Relaxed surfaces of CaRh6SiAs3 (P-6m2)

Miller indices refer to the conventional cell with roughly a = 7.2 Å, c = 3.8 Å. A slab's termination, or an adsorbate's site, needn't be the most stable one. Unless it was free, the lattice is the bulk crystal's, which may come from another functional.

A (10-10) slab (12 As, 4 Ca, 24 Rh and 4 Si atoms), relaxed in RPBE with the first 32 atoms held:
44
Lattice="7.611 0 0 3.8055 7.2624 0 0 0 27.5988" pbc="T T F"
As 5.708 1.216 6.272
As 5.708 6.046 6.272
Rh 0 0 7.166
Rh 3.805 0 7.166
Ca 3.872 3.631 7.342
Ca 7.545 3.631 7.342
Rh 1.903 1.427 8.731
Rh 9.514 5.835 8.731
Rh 5.708 1.436 8.75
Rh 5.708 5.826 8.75
Si 0 0 9.548
Si 3.805 0 9.548
As 1.903 3.631 9.834
As 5.708 3.631 9.834
Rh 3.805 2.175 10.803
Rh 7.611 2.175 10.803
Rh 3.805 5.088 10.803
Rh 7.611 5.088 10.803
Rh 1.903 0 11.182
Rh 5.708 0 11.182
As 1.903 2.063 12.549
As 5.708 2.063 12.549
As 5.708 5.199 12.549
As 9.514 5.199 12.549
Rh 3.805 3.631 13.326
Rh 7.611 3.631 13.326
Ca 0 0 13.741
Ca 3.805 0 13.741
Rh 1.903 2.216 15.02
Rh 5.708 2.216 15.02
Rh 5.708 5.047 15.02
Rh 9.514 5.047 15.02
Si 3.795 3.631 15.855
Si 7.622 3.631 15.855
As 1.903 0.067 16.297
As 9.514 7.196 16.297
Rh 3.843 1.471 17.034
Rh 7.573 1.471 17.034
Rh 3.843 5.792 17.034
Rh 7.573 5.792 17.034
Rh 1.903 3.631 17.347
Rh 5.708 3.631 17.454
As 5.708 1.554 18.642
As 5.708 5.709 18.642

A (10-10) slab with CO added as an adsorbate (12 As, 1 C, 4 Ca, 1 O, 24 Rh and 4 Si atoms), relaxed in RPBE with the first 32 atoms held:
46
Lattice="7.611 0 0 3.8055 7.2624 0 0 0 27.5988" pbc="T T F"
As 5.708 1.554 6.458
As 5.708 5.708 6.458
Rh 5.708 3.631 7.647
Rh 1.903 3.631 7.761
Rh 3.842 1.471 8.068
Rh 7.574 1.471 8.068
Rh 3.842 5.791 8.068
Rh 7.574 5.791 8.068
As 1.903 0.067 8.798
As 9.514 7.195 8.798
Si 3.805 3.631 9.262
Si 7.611 3.631 9.262
Rh 1.903 2.216 10.079
Rh 5.708 2.216 10.079
Rh 5.708 5.047 10.079
Rh 9.514 5.047 10.079
Ca 0 0 11.358
Ca 3.805 0 11.358
Rh 3.805 3.631 11.773
Rh 7.611 3.631 11.773
As 1.903 2.063 12.549
As 5.708 2.063 12.549
As 5.708 5.199 12.549
As 9.514 5.199 12.549
Rh 1.903 0 13.917
Rh 5.708 0 13.917
Rh 3.805 2.175 14.295
Rh 7.611 2.175 14.295
Rh 3.805 5.088 14.295
Rh 7.611 5.088 14.295
As 1.903 3.631 15.265
As 5.708 3.631 15.265
Si 3.797 7.238 15.554
Si 7.619 7.238 15.554
Rh 1.903 1.453 16.27
Rh 5.708 5.784 16.337
Rh 5.708 1.415 16.42
Rh 9.514 5.873 16.427
Ca 3.764 3.551 17.831
Ca 7.653 3.552 17.831
Rh 0.348 0.1 18.021
Rh 3.458 0.1 18.021
C 1.903 1.488 18.313
As 5.708 0.299 18.679
As 5.708 5.65 18.883
O 1.903 2.545 19.047

A (10-10) slab with CO added as an adsorbate (12 As, 1 C, 4 Ca, 1 O, 24 Rh and 4 Si atoms), relaxed in RPBE with the first 32 atoms held:
46
Lattice="7.611 0 0 3.8055 7.2624 0 0 0 27.5988" pbc="T T F"
As 5.708 1.554 6.458
As 5.708 5.708 6.458
Rh 5.708 3.631 7.647
Rh 1.903 3.631 7.761
Rh 3.842 1.471 8.068
Rh 7.574 1.471 8.068
Rh 3.842 5.791 8.068
Rh 7.574 5.791 8.068
As 1.903 0.067 8.798
As 9.514 7.195 8.798
Si 3.805 3.631 9.262
Si 7.611 3.631 9.262
Rh 1.903 2.216 10.079
Rh 5.708 2.216 10.079
Rh 5.708 5.047 10.079
Rh 9.514 5.047 10.079
Ca 0 0 11.358
Ca 3.805 0 11.358
Rh 3.805 3.631 11.773
Rh 7.611 3.631 11.773
As 1.903 2.063 12.549
As 5.708 2.063 12.549
As 5.708 5.199 12.549
As 9.514 5.199 12.549
Rh 1.903 0 13.917
Rh 5.708 0 13.917
Rh 3.805 2.175 14.295
Rh 7.611 2.175 14.295
Rh 3.805 5.088 14.295
Rh 7.611 5.088 14.295
As 1.903 3.631 15.265
As 5.708 3.631 15.265
Si 0.023 0.044 15.546
Si 7.601 7.256 15.551
Rh 1.958 1.427 16.364
Rh 5.645 1.437 16.363
Rh 5.696 5.829 16.378
Rh 9.583 5.813 16.365
Ca 7.521 3.438 17.83
Rh 7.628 0.138 17.923
Ca 3.74 3.687 17.945
Rh 7.749 6.983 18.009
C 9.075 5.562 18.262
As 5.669 1.299 18.864
As 5.629 6.097 18.854
O 9.34 4.661 19.094

A (10-10) slab with CO added as an adsorbate (12 As, 1 C, 4 Ca, 1 O, 24 Rh and 4 Si atoms), relaxed in RPBE with the first 32 atoms held:
46
Lattice="7.611 0 0 3.8055 7.2624 0 0 0 27.5988" pbc="T T F"
As 5.708 1.216 6.272
As 5.708 6.046 6.272
Rh 0 0 7.166
Rh 3.805 0 7.166
Ca 3.872 3.631 7.342
Ca 7.545 3.631 7.342
Rh 1.903 1.427 8.731
Rh 9.514 5.835 8.731
Rh 5.708 1.436 8.75
Rh 5.708 5.826 8.75
Si 0 0 9.548
Si 3.805 0 9.548
As 1.903 3.631 9.834
As 5.708 3.631 9.834
Rh 3.805 2.175 10.803
Rh 7.611 2.175 10.803
Rh 3.805 5.088 10.803
Rh 7.611 5.088 10.803
Rh 1.903 0 11.182
Rh 5.708 0 11.182
As 1.903 2.063 12.549
As 5.708 2.063 12.549
As 5.708 5.199 12.549
As 9.514 5.199 12.549
Rh 3.805 3.631 13.326
Rh 7.611 3.631 13.326
Ca 0 0 13.741
Ca 3.805 0 13.741
Rh 1.903 2.216 15.02
Rh 5.708 2.216 15.02
Rh 5.708 5.047 15.02
Rh 9.514 5.047 15.02
Si 3.808 3.631 15.838
Si 7.609 3.631 15.838
As 1.903 0.079 16.302
As 9.513 7.184 16.303
Rh 3.854 1.48 17.037
Rh 7.562 1.48 17.037
Rh 3.854 5.782 17.037
Rh 7.562 5.782 17.038
Rh 1.903 3.63 17.442
Rh 5.708 3.631 17.456
As 5.708 1.542 18.642
As 5.708 5.72 18.642
C 1.903 3.605 19.316
O 1.903 3.585 20.477

A (10-10) slab (12 As, 4 Ca, 24 Rh and 4 Si atoms), relaxed in RPBE with the first 32 atoms held:
44
Lattice="7.611 0 0 3.8055 7.2624 0 0 0 27.5988" pbc="T T F"
As 5.708 1.554 6.458
As 5.708 5.708 6.458
Rh 5.708 3.631 7.647
Rh 1.903 3.631 7.761
Rh 3.842 1.471 8.068
Rh 7.574 1.471 8.068
Rh 3.842 5.791 8.068
Rh 7.574 5.791 8.068
As 1.903 0.067 8.798
As 9.514 7.195 8.798
Si 3.805 3.631 9.262
Si 7.611 3.631 9.262
Rh 1.903 2.216 10.079
Rh 5.708 2.216 10.079
Rh 5.708 5.047 10.079
Rh 9.514 5.047 10.079
Ca 0 0 11.358
Ca 3.805 0 11.358
Rh 3.805 3.631 11.773
Rh 7.611 3.631 11.773
As 1.903 2.063 12.549
As 5.708 2.063 12.549
As 5.708 5.199 12.549
As 9.514 5.199 12.549
Rh 1.903 0 13.917
Rh 5.708 0 13.917
Rh 3.805 2.175 14.295
Rh 7.611 2.175 14.295
Rh 3.805 5.088 14.295
Rh 7.611 5.088 14.295
As 1.903 3.631 15.265
As 5.708 3.631 15.265
Si 3.81 7.256 15.551
Si 7.607 7.256 15.551
Rh 1.903 1.447 16.314
Rh 5.708 5.799 16.339
Rh 5.708 1.412 16.386
Rh 9.514 5.846 16.413
Ca 3.839 3.549 17.697
Ca 7.577 3.549 17.697
Rh 4.008 7.24 17.958
Rh 7.408 7.24 17.958
As 5.708 0.621 18.74
As 5.708 5.765 18.869
